Relaxed structures from a DFT study of these cases:
- (1-ethyl-1,4-cyclohexadiene)(ethylbenzene)ruthenium adsorbed on bare W(110)
- the reaction Ru(PhEt)(Et-chd) → C16H21Ru* + H* (by C-H scission; Ru(PhEt)(Et-chd) = (1-ethyl-1,4-cyclohexadiene)(ethylbenzene)ruthenium) on bare W(110)
- the reaction Ru(PhEt)(Et-chd) → Ru(PhEt)* + Et-chd* (Ru(PhEt)(Et-chd) = (1-ethyl-1,4-cyclohexadiene)(ethylbenzene)ruthenium) on bare W(110)

They can include metastable forms and reference structures, such as a clean host or a free molecule. Learned potentials proposed many of the starting structures, and made any amorphous part.

A slab (C16H22RuW64), relaxed in r2SCAN+rVV10 with the first 32 atoms held:
103
Lattice="10.9511 0 0 -3.6504 10.3248 0 0 0 30" pbc="T T F"
W 0.913 1.291 6
W 3.65 1.291 6
W 6.388 1.291 6
W 9.126 1.291 6
W 0 3.872 6
W 2.738 3.872 6
W 5.476 3.872 6
W 8.213 3.872 6
W -0.913 6.453 6
W 1.825 6.453 6
W 4.563 6.453 6
W 7.301 6.453 6
W -1.825 9.034 6
W 0.913 9.034 6
W 3.65 9.034 6
W 6.388 9.034 6
W 0 0 8.235
W 2.738 0 8.235
W 5.476 0 8.235
W 8.213 0 8.235
W -0.913 2.581 8.235
W 1.825 2.581 8.235
W 4.563 2.581 8.235
W 7.301 2.581 8.235
W -1.825 5.162 8.235
W 0.913 5.162 8.235
W 3.65 5.162 8.235
W 6.388 5.162 8.235
W -2.738 7.744 8.235
W 0 7.744 8.235
W 2.738 7.744 8.235
W 5.476 7.744 8.235
W 0.908 1.291 10.48
W 3.642 1.285 10.466
W 6.377 1.299 10.481
W 9.124 1.292 10.474
W 0 3.871 10.469
W 2.748 3.863 10.486
W 5.466 3.876 10.487
W 8.203 3.878 10.479
W 1.834 6.443 10.48
W -0.913 6.453 10.472
W 4.574 6.454 10.479
W 7.305 6.461 10.463
W -1.825 9.032 10.485
W 0.911 9.034 10.47
W 3.648 9.038 10.467
W 6.385 9.039 10.483
W 8.2 0.007 12.646
W 10.945 -0.001 12.647
W 7.332 2.545 12.647
W 1.817 2.581 12.633
W 10.021 2.582 12.638
W -1.813 5.162 12.623
W 0.888 5.167 12.629
W -2.735 7.744 12.628
W -0.003 7.746 12.646
W 2.729 7.767 12.627
W 5.472 7.764 12.622
W -0.917 10.317 12.626
W 1.817 10.312 12.624
W 4.573 2.573 12.728
W 3.607 5.215 12.749
W 6.378 5.173 12.71
C 6.088 3.364 14.509
H 1.858 2.507 14.805
H 6.966 2.736 14.808
C 6.298 4.79 14.908
C 5.113 5.63 14.918
C 4.792 2.772 15.028
C 3.755 5.049 15.024
H 5.222 6.677 15.19
C 3.654 3.623 15.334
H 7.253 5.157 15.263
H 4.781 1.741 15.362
H 2.998 5.7 15.441
C 2.347 2.986 15.698
H 1.028 4.71 15.673
H 2.559 2.117 16.329
C 1.317 3.892 16.341
H 0.41 3.328 16.562
Ru 5.167 4.171 16.768
H 1.701 4.318 17.269
H 4.051 7.18 17.583
H 2.645 6.177 17.917
H 6.731 2.245 18.029
H 6.35 6.379 18.047
H 4.233 2.031 18.329
C 6.132 3.109 18.303
C 5.918 5.423 18.332
C 3.616 6.49 18.314
C 4.723 2.99 18.469
C 4.516 5.299 18.482
H 7.82 4.427 18.562
C 6.793 4.328 18.916
H 2.947 3.994 19.179
C 4.033 4.085 19.255
H 2.745 8.078 19.519
C 3.403 7.216 19.645
H 6.822 4.319 20.019
H 4.353 7.567 20.051
H 4.286 4.108 20.329
H 2.948 6.553 20.384

A slab (C16H22RuW64), relaxed in r2SCAN+rVV10 with the first 32 atoms held:
103
Lattice="10.9511 0 0 -3.6504 10.3248 0 0 0 30" pbc="T T F"
W 0.913 1.291 6
W 3.65 1.291 6
W 6.388 1.291 6
W 9.126 1.291 6
W 0 3.872 6
W 2.738 3.872 6
W 5.476 3.872 6
W 8.213 3.872 6
W -0.913 6.453 6
W 1.825 6.453 6
W 4.563 6.453 6
W 7.301 6.453 6
W -1.825 9.034 6
W 0.913 9.034 6
W 3.65 9.034 6
W 6.388 9.034 6
W 0 0 8.235
W 2.738 0 8.235
W 5.476 0 8.235
W 8.213 0 8.235
W -0.913 2.581 8.235
W 1.825 2.581 8.235
W 4.563 2.581 8.235
W 7.301 2.581 8.235
W -1.825 5.162 8.235
W 0.913 5.162 8.235
W 3.65 5.162 8.235
W 6.388 5.162 8.235
W -2.738 7.744 8.235
W 0 7.744 8.235
W 2.738 7.744 8.235
W 5.476 7.744 8.235
W 2.726 3.862 10.438
W 0.903 1.29 10.484
W 3.647 1.289 10.474
W 6.383 1.296 10.47
W 9.129 1.284 10.482
W -0.024 3.874 10.476
W 5.456 3.879 10.463
W 8.192 3.884 10.495
W -0.918 6.471 10.486
W 1.837 6.458 10.46
W 4.584 6.45 10.486
W 7.304 6.451 10.532
W -1.82 9.031 10.484
W 0.919 9.048 10.456
W 3.662 9.033 10.472
W 6.41 9.019 10.497
W 0.017 0.012 12.642
W 2.727 0.007 12.644
W 5.481 0.012 12.627
W 8.229 0.01 12.609
W 1.81 2.579 12.623
W 4.55 2.572 12.622
W 7.258 2.572 12.595
W 0.971 5.117 12.566
W 2.69 7.796 12.568
W 10.025 2.613 12.694
W 6.344 5.109 12.744
W 3.661 5.161 12.669
W 5.508 7.725 12.748
W -0.034 7.793 12.67
W 9.117 5.14 12.755
W -2.733 7.781 12.778
H 4.183 8.13 14.136
C -0.329 5.439 14.387
H 0.775 5.262 14.598
H 3.554 5.413 14.603
C 4.656 5.865 14.623
C -1.207 4.297 14.69
C -0.815 6.801 14.669
H 0.047 7.555 14.717
H 5.387 3.184 14.871
H -0.655 3.343 14.871
Ru 7.312 6.313 14.908
C 4.513 7.357 14.982
H 6.013 8.935 15.424
C 8.672 4.598 15.65
H 3.617 7.526 15.602
C 5.776 7.889 15.577
C 5.481 5.2 15.652
C 5.326 3.707 15.839
C -1.758 6.949 15.767
H 3.151 3.69 15.98
H 8.154 3.73 16.044
H -1.775 7.906 16.282
H 6.167 3.317 16.421
C 4.019 3.332 16.54
C 8.744 5.763 16.466
H 3.932 2.246 16.609
C 6.299 7.173 16.655
C 5.539 5.934 17.001
H 4.535 6.137 17.42
H 6.953 7.676 17.356
H 3.971 3.743 17.552
H 6.068 5.32 17.729
C 8.665 5.699 17.978
H 9.237 3.622 18.25
H 7.496 3.872 18.264
H -1.316 6.067 18.332
H 7.932 6.394 18.395
C 8.449 4.309 18.565
H 8.46 4.357 19.655

A slab (C16H22RuW64), relaxed in r2SCAN+rVV10 with the first 32 atoms held:
103
Lattice="10.9511 0 0 -3.6504 10.3248 0 0 0 30" pbc="T T F"
W 0.913 1.291 6
W 3.65 1.291 6
W 6.388 1.291 6
W 9.126 1.291 6
W 0 3.872 6
W 2.738 3.872 6
W 5.476 3.872 6
W 8.213 3.872 6
W -0.913 6.453 6
W 1.825 6.453 6
W 4.563 6.453 6
W 7.301 6.453 6
W -1.825 9.034 6
W 0.913 9.034 6
W 3.65 9.034 6
W 6.388 9.034 6
W 0 0 8.235
W 2.738 0 8.235
W 5.476 0 8.235
W 8.213 0 8.235
W -0.913 2.581 8.235
W 1.825 2.581 8.235
W 4.563 2.581 8.235
W 7.301 2.581 8.235
W -1.825 5.162 8.235
W 0.913 5.162 8.235
W 3.65 5.162 8.235
W 6.388 5.162 8.235
W -2.738 7.744 8.235
W 0 7.744 8.235
W 2.738 7.744 8.235
W 5.476 7.744 8.235
W 0.913 1.291 10.472
W 3.648 1.281 10.461
W 6.378 1.291 10.481
W 9.118 1.297 10.481
W -0.001 3.873 10.468
W 2.747 3.867 10.472
W 5.484 3.868 10.48
W 8.207 3.881 10.485
W 4.575 6.445 10.484
W -0.909 6.452 10.482
W 1.827 6.452 10.473
W 7.308 6.455 10.471
W -1.825 9.036 10.485
W 0.917 9.03 10.486
W 3.653 9.03 10.471
W 6.389 9.033 10.473
W -0.882 2.564 12.628
W 1.816 2.577 12.621
W -1.818 5.161 12.64
W 0.929 5.158 12.629
W 3.612 5.198 12.645
W 0.008 7.747 12.646
W 2.753 7.75 12.648
W 5.486 7.749 12.635
W -2.738 7.75 12.627
W -0.918 10.322 12.624
W 1.84 10.318 12.64
W 4.589 10.293 12.632
W 7.34 2.536 12.729
W 4.554 2.589 12.693
W 6.37 5.151 12.739
W -3.644 10.316 12.653
C 4.805 4.329 14.535
C 5.792 2.005 14.64
H -1.835 5.327 14.741
H 3.939 4.965 14.837
C 4.602 2.885 14.875
C 7.306 4.048 14.945
H 5.682 0.969 14.978
C 6.112 4.908 14.973
C 7.087 2.606 15.064
H 9.918 2.906 15.215
H 3.667 2.503 15.265
H 7.892 1.958 15.38
H 6.17 5.902 15.4
C 8.605 4.631 15.466
C 9.635 3.643 15.979
H -0.4 4.169 16.251
H 8.349 5.349 16.255
Ru 5.763 3.398 16.687
H 9.266 3.096 16.847
H 6.534 0.102 16.993
H 4.776 0.223 16.961
C 5.655 0.342 17.605
H 3.612 2.167 17.956
C 5.741 1.76 18.091
C 4.585 2.569 18.232
H 8.038 4.109 18.268
C 7.066 3.645 18.399
H 1.866 8.647 18.395
H 7.844 1.639 18.523
C 5.916 4.455 18.522
H 5.998 5.537 18.482
C 1.924 9.672 18.766
C 6.972 2.209 18.856
H 3.803 4.438 18.977
C 4.679 3.802 19.11
H 2.804 9.748 19.409
H 1.042 9.866 19.38
H 6.896 2.082 19.949
H 4.768 3.579 20.188

A slab (C16H22RuW64), relaxed in r2SCAN+rVV10 with the first 32 atoms held:
103
Lattice="10.9511 0 0 -3.6504 10.3248 0 0 0 30" pbc="T T F"
W 0.913 1.291 6
W 3.65 1.291 6
W 6.388 1.291 6
W 9.126 1.291 6
W 0 3.872 6
W 2.738 3.872 6
W 5.476 3.872 6
W 8.213 3.872 6
W -0.913 6.453 6
W 1.825 6.453 6
W 4.563 6.453 6
W 7.301 6.453 6
W -1.825 9.034 6
W 0.913 9.034 6
W 3.65 9.034 6
W 6.388 9.034 6
W 0 0 8.235
W 2.738 0 8.235
W 5.476 0 8.235
W 8.213 0 8.235
W -0.913 2.581 8.235
W 1.825 2.581 8.235
W 4.563 2.581 8.235
W 7.301 2.581 8.235
W -1.825 5.162 8.235
W 0.913 5.162 8.235
W 3.65 5.162 8.235
W 6.388 5.162 8.235
W -2.738 7.744 8.235
W 0 7.744 8.235
W 2.738 7.744 8.235
W 5.476 7.744 8.235
W -0.001 3.877 10.445
W 7.295 6.456 10.45
W 0.905 1.3 10.487
W 3.653 1.288 10.473
W 6.387 1.285 10.504
W 9.11 1.292 10.519
W 2.747 3.862 10.478
W 5.492 3.853 10.487
W 8.22 3.869 10.49
W -0.908 6.447 10.465
W 4.562 6.443 10.458
W 1.825 6.458 10.469
W -1.826 9.049 10.468
W 0.908 9.041 10.482
W 3.656 9.027 10.468
W 6.373 9.032 10.483
W 1.812 2.615 12.584
W -1.779 5.168 12.62
W 0.923 5.177 12.624
W 3.654 5.193 12.593
W 6.392 5.172 12.622
W -2.666 7.717 12.576
W 0.012 7.749 12.642
W 2.736 7.749 12.635
W 1.81 10.285 12.623
W 8.167 0.005 12.748
W -0.884 2.636 12.695
W 4.603 2.588 12.74
W 5.429 7.767 12.672
W -3.626 10.311 12.736
W -0.947 10.317 12.675
W 7.261 2.607 12.849
H 3.704 3.38 14.24
C 7.591 8.857 14.418
C 6.841 3.983 14.621
H 6.244 4.959 14.61
H 8.158 7.872 14.588
Ru 9.156 1.301 14.662
H 5.729 7.775 14.734
C 6.164 8.827 14.73
C -2.602 10.082 14.712
H -1.502 9.899 14.834
C 5.919 2.844 14.855
C 4.448 3.124 15.129
H 8.782 4.829 15.094
H 1.832 2.276 15.395
H 4.018 2.217 15.549
H 5.964 0.83 15.636
C 8.007 4.2 15.568
H 4.43 5.263 15.576
C 0.451 0.688 15.676
C 5.674 9.688 15.769
C 6.323 1.827 15.921
C 4.153 4.313 16.04
C 8.598 2.917 16.055
C 1.32 1.775 16.231
C 10.219 0.327 16.338
C 7.77 1.799 16.268
H 3.086 4.362 16.266
H 4.749 9.43 16.268
H 7.666 4.781 16.445
H 0.703 2.539 16.71
H 9.478 3.038 16.684
H 3.019 0.508 16.76
H 5.779 2.084 16.849
H 4.707 4.206 16.977
H 7.993 1.141 17.103
C 2.348 1.232 17.229
H 9.977 0.815 17.276
H 2.959 2.039 17.642
H 1.846 0.73 18.058

A slab (C16H22RuW64), relaxed in r2SCAN+rVV10 with the first 32 atoms held:
103
Lattice="10.9511 0 0 -3.6504 10.3248 0 0 0 30" pbc="T T F"
W 0.913 1.291 6
W 3.65 1.291 6
W 6.388 1.291 6
W 9.126 1.291 6
W 0 3.872 6
W 2.738 3.872 6
W 5.476 3.872 6
W 8.213 3.872 6
W -0.913 6.453 6
W 1.825 6.453 6
W 4.563 6.453 6
W 7.301 6.453 6
W -1.825 9.034 6
W 0.913 9.034 6
W 3.65 9.034 6
W 6.388 9.034 6
W 0 0 8.235
W 2.738 0 8.235
W 5.476 0 8.235
W 8.213 0 8.235
W -0.913 2.581 8.235
W 1.825 2.581 8.235
W 4.563 2.581 8.235
W 7.301 2.581 8.235
W -1.825 5.162 8.235
W 0.913 5.162 8.235
W 3.65 5.162 8.235
W 6.388 5.162 8.235
W -2.738 7.744 8.235
W 0 7.744 8.235
W 2.738 7.744 8.235
W 5.476 7.744 8.235
W 0.907 1.283 10.466
W 3.635 1.29 10.474
W 6.378 1.297 10.481
W 9.126 1.29 10.474
W 0.013 3.864 10.479
W 2.743 3.868 10.493
W 5.471 3.886 10.473
W 8.217 3.871 10.467
W -0.907 6.448 10.474
W 1.837 6.444 10.48
W 4.568 6.461 10.464
W 7.305 6.451 10.483
W -1.821 9.03 10.484
W 0.915 9.031 10.468
W 3.651 9.034 10.474
W 6.389 9.034 10.485
W 7.332 2.561 12.627
W 10.026 2.563 12.625
W 6.403 5.151 12.629
W 9.114 5.151 12.626
W 5.479 7.749 12.63
W 0.008 7.758 12.628
W 2.752 7.761 12.627
W -0.895 10.316 12.633
W 1.857 10.3 12.627
W 7.295 10.319 12.631
W 1.811 2.576 12.712
W 4.584 2.568 12.726
W 0.888 5.183 12.655
W 3.648 5.169 12.71
W -2.731 7.74 12.651
W 4.568 10.322 12.656
H 0.422 5.66 14.64
C 3.112 2.043 14.7
C 4.547 4.116 14.721
C 4.455 2.646 14.927
H 3.041 1.002 15.029
C 1.913 2.877 15.023
C 3.334 4.947 14.998
H 5.493 4.551 15.053
H 5.274 2.076 15.345
C 2.052 4.304 15.284
H 1.039 2.367 15.403
H 3.488 5.945 15.387
C 0.866 5.165 15.572
H -0.713 3.683 15.676
H 1.212 6.05 16.115
C -0.301 4.499 16.275
H -1.104 5.223 16.422
Ru 3.339 3.441 16.75
H 0.005 4.108 17.246
H 4.48 6.472 17.514
H 2.747 6.633 17.778
H 5.672 4.352 18.011
H 3.237 0.982 18.096
C 3.673 6.246 18.219
C 3.354 2.035 18.337
H 1.224 2.474 18.311
C 4.714 3.922 18.293
C 3.57 4.76 18.41
C 2.22 2.879 18.461
H 5.495 1.933 18.6
C 4.654 2.546 18.929
H 1.525 4.827 19.074
C 2.403 4.188 19.197
H 4.014 8.044 19.396
C 3.934 6.966 19.545
H 4.667 2.561 20.032
H 4.863 6.614 19.998
H 2.588 4.085 20.28
H 3.125 6.784 20.255

A slab (C16H22RuW64), relaxed in r2SCAN+rVV10 with the first 32 atoms held:
103
Lattice="10.9511 0 0 -3.6504 10.3248 0 0 0 30" pbc="T T F"
W 0.913 1.291 6
W 3.65 1.291 6
W 6.388 1.291 6
W 9.126 1.291 6
W 0 3.872 6
W 2.738 3.872 6
W 5.476 3.872 6
W 8.213 3.872 6
W -0.913 6.453 6
W 1.825 6.453 6
W 4.563 6.453 6
W 7.301 6.453 6
W -1.825 9.034 6
W 0.913 9.034 6
W 3.65 9.034 6
W 6.388 9.034 6
W 0 0 8.235
W 2.738 0 8.235
W 5.476 0 8.235
W 8.213 0 8.235
W -0.913 2.581 8.235
W 1.825 2.581 8.235
W 4.563 2.581 8.235
W 7.301 2.581 8.235
W -1.825 5.162 8.235
W 0.913 5.162 8.235
W 3.65 5.162 8.235
W 6.388 5.162 8.235
W -2.738 7.744 8.235
W 0 7.744 8.235
W 2.738 7.744 8.235
W 5.476 7.744 8.235
W 0.91 1.294 10.471
W 3.648 1.294 10.484
W 6.387 1.292 10.488
W 9.124 1.293 10.473
W -0.007 3.879 10.472
W 2.73 3.878 10.478
W 5.473 3.873 10.484
W 8.212 3.868 10.471
W 7.3 6.441 10.464
W -0.914 6.453 10.495
W 1.81 6.461 10.479
W 4.559 6.454 10.469
W -1.811 9.033 10.475
W 0.914 9.038 10.472
W 3.649 9.036 10.471
W 6.398 9.027 10.481
W 2.727 0.01 12.63
W 5.479 0.007 12.636
W 10.915 0.025 12.625
W 1.813 2.565 12.621
W 7.296 2.579 12.637
W 10.019 2.569 12.621
W 3.664 5.18 12.619
W 6.375 5.174 12.63
W 2.753 7.767 12.621
W 5.436 7.765 12.624
W 8.206 0.004 12.659
W 4.556 2.585 12.654
W 0.91 5.158 12.697
W 9.122 5.153 12.678
W 0.019 7.76 12.743
W 8.18 7.758 12.728
H 1.567 4.602 14.445
C 8.189 6.207 14.604
C -1.329 8.317 14.707
C -0.218 6.011 14.8
H 7.242 5.778 14.943
C -2.672 7.696 14.912
C -0.147 7.486 15.005
H -1.26 9.359 15.036
C -1.566 5.453 15.081
H 9.292 4.403 15.337
C 0.947 5.18 15.266
H 7.446 8.243 15.335
H 0.744 7.942 15.413
H 2.513 6.667 15.474
H 0.555 4.311 15.8
C 2.036 5.879 16.063
H 2.816 5.159 16.32
H 6.925 4.408 16.649
Ru -1.624 6.868 16.697
H 6.086 5.948 16.826
H 1.637 6.314 16.981
C 6.66 5.19 17.371
C 7.903 5.803 17.949
H 4.891 4.112 18.022
H 0.15 5.079 18.026
H 8.919 3.917 18.113
H 7.11 7.818 18.09
C -0.751 5.641 18.25
C 7.967 7.176 18.282
C 5.779 4.571 18.46
C 8.933 4.899 18.593
C -0.668 7.011 18.581
H 0.294 7.513 18.641
H 6.319 3.795 19.007
H 5.458 5.328 19.178
C -1.891 7.629 19.234
H -1.818 8.717 19.253
H 8.779 4.737 19.674
H -2.05 7.291 20.273

A slab (C16H22RuW64), relaxed in r2SCAN+rVV10 with the first 32 atoms held:
103
Lattice="10.9511 0 0 -3.6504 10.3248 0 0 0 30" pbc="T T F"
W 0.913 1.291 6
W 3.65 1.291 6
W 6.388 1.291 6
W 9.126 1.291 6
W 0 3.872 6
W 2.738 3.872 6
W 5.476 3.872 6
W 8.213 3.872 6
W -0.913 6.453 6
W 1.825 6.453 6
W 4.563 6.453 6
W 7.301 6.453 6
W -1.825 9.034 6
W 0.913 9.034 6
W 3.65 9.034 6
W 6.388 9.034 6
W 0 0 8.235
W 2.738 0 8.235
W 5.476 0 8.235
W 8.213 0 8.235
W -0.913 2.581 8.235
W 1.825 2.581 8.235
W 4.563 2.581 8.235
W 7.301 2.581 8.235
W -1.825 5.162 8.235
W 0.913 5.162 8.235
W 3.65 5.162 8.235
W 6.388 5.162 8.235
W -2.738 7.744 8.235
W 0 7.744 8.235
W 2.738 7.744 8.235
W 5.476 7.744 8.235
W 0.004 3.875 10.442
W 0.906 1.301 10.48
W 3.655 1.288 10.469
W 6.386 1.283 10.5
W 9.107 1.298 10.511
W 2.75 3.861 10.475
W 5.494 3.851 10.485
W 8.223 3.867 10.487
W -0.908 6.449 10.472
W 4.564 6.444 10.46
W 1.827 6.458 10.469
W 7.295 6.459 10.454
W -1.827 9.045 10.475
W 0.909 9.039 10.481
W 3.654 9.026 10.463
W 6.38 9.028 10.489
W 1.817 2.608 12.582
W -1.764 5.156 12.621
W 0.948 5.158 12.622
W 3.666 5.186 12.594
W 6.391 5.166 12.621
W 2.739 7.74 12.628
W 1.796 10.271 12.62
W 0.015 0.005 12.702
W 8.158 0.011 12.728
W -0.883 2.627 12.703
W 4.608 2.582 12.736
W -2.683 7.719 12.652
W 0.021 7.744 12.668
W 5.445 7.76 12.662
W -0.953 10.32 12.671
W 7.263 2.613 12.841
H -1.411 6.84 13.754
H 3.73 3.383 14.243
C 7.585 8.81 14.334
C 6.855 3.966 14.628
H 6.263 4.942 14.623
Ru 9.165 1.257 14.651
H 5.673 7.799 14.714
H -1.48 9.83 14.743
C -2.593 9.998 14.678
C 6.221 8.788 14.78
C 5.937 2.825 14.856
C 4.467 3.103 15.13
H 8.805 4.792 15.095
H 1.912 2.184 15.341
H 4.033 2.191 15.533
H 5.983 0.802 15.618
C 8.027 4.169 15.57
H 4.45 5.235 15.609
C 0.511 0.621 15.652
C 5.741 9.64 15.817
C 6.34 1.797 15.914
C 8.612 2.881 16.051
C 4.173 4.278 16.059
C 1.403 1.697 16.186
C 10.278 0.308 16.333
C 7.787 1.765 16.266
H 3.106 4.324 16.287
H 4.825 9.384 16.334
H 7.697 4.75 16.451
H 3.094 0.412 16.691
H 0.804 2.473 16.671
H 9.504 2.994 16.664
H 5.793 2.044 16.843
H 4.729 4.159 16.994
H 8.013 1.103 17.097
C 2.433 1.138 17.172
H 10.056 0.817 17.265
H 3.052 1.935 17.59
H 1.932 0.632 18

A slab (C16H22RuW64), relaxed in r2SCAN+rVV10 with the first 32 atoms held:
103
Lattice="10.9511 0 0 -3.6504 10.3248 0 0 0 30" pbc="T T F"
W 0.913 1.291 6
W 3.65 1.291 6
W 6.388 1.291 6
W 9.126 1.291 6
W 0 3.872 6
W 2.738 3.872 6
W 5.475 3.872 6
W 8.213 3.872 6
W -0.913 6.453 6
W 1.825 6.453 6
W 4.563 6.453 6
W 7.301 6.453 6
W -1.825 9.034 6
W 0.913 9.034 6
W 3.65 9.034 6
W 6.388 9.034 6
W 0 0 8.235
W 2.738 0 8.235
W 5.476 0 8.235
W 8.213 0 8.235
W -0.913 2.581 8.235
W 1.825 2.581 8.235
W 4.563 2.581 8.235
W 7.301 2.581 8.235
W -1.825 5.162 8.235
W 0.913 5.162 8.235
W 3.65 5.162 8.235
W 6.388 5.162 8.235
W -2.738 7.744 8.235
W 0 7.744 8.235
W 2.738 7.744 8.235
W 5.475 7.744 8.235
W 0.888 1.301 10.496
W 3.639 1.281 10.459
W 6.365 1.296 10.474
W 9.125 1.283 10.491
W 0.003 3.875 10.479
W 2.756 3.86 10.472
W 5.48 3.869 10.493
W 8.224 3.858 10.506
W -0.911 6.461 10.456
W 1.832 6.452 10.475
W 4.572 6.451 10.485
W 7.316 6.457 10.461
W -1.837 9.041 10.476
W 0.916 9.029 10.474
W 3.647 9.035 10.479
W 6.393 9.028 10.465
W 2.754 0 12.594
W 0.973 5.199 12.588
W -2.73 7.723 12.607
W 2.747 7.731 12.645
W 5.469 7.742 12.62
W 0.002 7.755 12.63
W 1.817 10.31 12.633
W 4.524 10.296 12.595
W 1.823 2.561 12.652
W 4.544 2.564 12.707
W 7.273 2.594 12.717
W -1.812 5.181 12.658
W 3.66 5.178 12.68
W 6.406 5.196 12.691
W 10.032 2.586 12.806
W 7.272 10.315 12.753
H -2.914 9.562 14.338
C 0.484 2.503 14.647
C 8.736 2.69 14.634
C 9.562 3.91 14.618
Ru 5.316 3.969 14.609
C -0.314 1.252 14.827
H 1.578 2.306 14.797
H 7.643 2.911 14.77
H 8.988 4.868 14.785
C 0.4 0 15.218
H 0.593 4.607 15.155
H 8.607 0.661 15.326
C -0.065 3.745 15.34
C 9.271 1.525 15.437
H 1.41 0.223 15.58
H 5.964 0.503 15.624
H 6.006 9.093 15.761
H 3.328 5.878 15.867
H 3.555 1.165 16.01
H 2.727 3.485 16.144
C 4.095 5.157 16.126
H 5.698 6.614 16.147
C 6.974 9.389 16.171
C 3.757 3.791 16.278
C 5.432 5.576 16.293
H 7.567 8.482 16.313
H -0.169 3.641 16.434
H 9.344 1.744 16.519
C 5.456 0.36 16.584
C 4.738 2.814 16.584
C 6.423 4.614 16.571
H 1.406 9.67 16.592
C 4.335 1.373 16.75
C 6.075 3.25 16.712
H 7.46 4.914 16.662
H 6.854 2.525 16.906
H 6.821 9.862 17.144
H 6.201 0.432 17.381
H 3.868 1.259 17.736

A slab (C16H22RuW64), relaxed in r2SCAN+rVV10 with the first 32 atoms held:
103
Lattice="10.9511 0 0 -3.6504 10.3248 0 0 0 30" pbc="T T F"
W 0.913 1.291 6
W 3.65 1.291 6
W 6.388 1.291 6
W 9.126 1.291 6
W 0 3.872 6
W 2.738 3.872 6
W 5.476 3.872 6
W 8.213 3.872 6
W -0.913 6.453 6
W 1.825 6.453 6
W 4.563 6.453 6
W 7.301 6.453 6
W -1.825 9.034 6
W 0.913 9.034 6
W 3.65 9.034 6
W 6.388 9.034 6
W 0 0 8.235
W 2.738 0 8.235
W 5.476 0 8.235
W 8.213 0 8.235
W -0.913 2.581 8.235
W 1.825 2.581 8.235
W 4.563 2.581 8.235
W 7.301 2.581 8.235
W -1.825 5.162 8.235
W 0.913 5.162 8.235
W 3.65 5.162 8.235
W 6.388 5.162 8.235
W -2.738 7.744 8.235
W 0 7.744 8.235
W 2.738 7.744 8.235
W 5.476 7.744 8.235
W 5.476 3.859 10.444
W 0.9 1.298 10.484
W 3.645 1.29 10.472
W 6.388 1.291 10.477
W 9.114 1.302 10.474
W -0.029 3.875 10.496
W 2.715 3.871 10.477
W 8.21 3.862 10.471
W -0.904 6.455 10.497
W 1.831 6.461 10.468
W 4.557 6.457 10.469
W 7.304 6.459 10.49
W -1.818 9.03 10.468
W 0.911 9.039 10.474
W 6.391 9.034 10.476
W 3.674 9.051 10.468
W 0.003 0.024 12.569
W 2.743 0.008 12.645
W 5.46 0.015 12.642
W 8.198 0.004 12.623
W 1.863 2.599 12.644
W 4.555 2.569 12.622
W 3.661 5.081 12.64
W 6.382 5.17 12.613
W -0.021 7.774 12.647
W 7.276 2.597 12.652
W 10.009 2.594 12.715
W -2.744 7.759 12.68
W 2.685 7.787 12.652
W 0.917 5.188 12.768
W 9.108 5.191 12.803
W 5.486 7.793 12.784
H -0.502 1.83 14.514
C 0.775 3.609 14.544
H 6.605 5.474 14.625
Ru 2.685 6.344 14.564
C 5.844 6.31 14.586
C 6.514 7.621 14.698
H 1.682 2.996 14.796
H 7.059 2.979 14.786
C 9.189 3.632 14.775
C -0.476 2.889 15.01
C -1.638 5.101 14.982
H 7.598 7.677 14.95
C 0.895 5.018 15.053
C 5.608 8.696 15.082
H 6.027 9.699 15.174
H 8.242 1.834 15.439
C 8.003 2.897 15.393
C 4.662 6.021 15.448
H 8.439 5.521 15.479
H 3.46 10.257 15.49
C -0.378 5.544 15.707
H 1.739 5.067 15.797
H -0.348 6.636 15.753
H 4.668 5.037 15.914
C 4.438 8.437 15.863
H -0.391 2.537 16.05
C 4.073 7.118 16.163
H 1.683 8.759 16.39
C 3.663 9.618 16.366
C 7.593 3.38 16.785
H 7.168 4.385 16.764
H -0.415 5.181 16.752
H 3.428 6.933 17.016
H 4.313 10.216 17.021
C 2.344 9.319 17.058
H 6.842 2.709 17.207
H 1.838 10.248 17.323
H 8.456 3.396 17.456
H 2.481 8.741 17.975
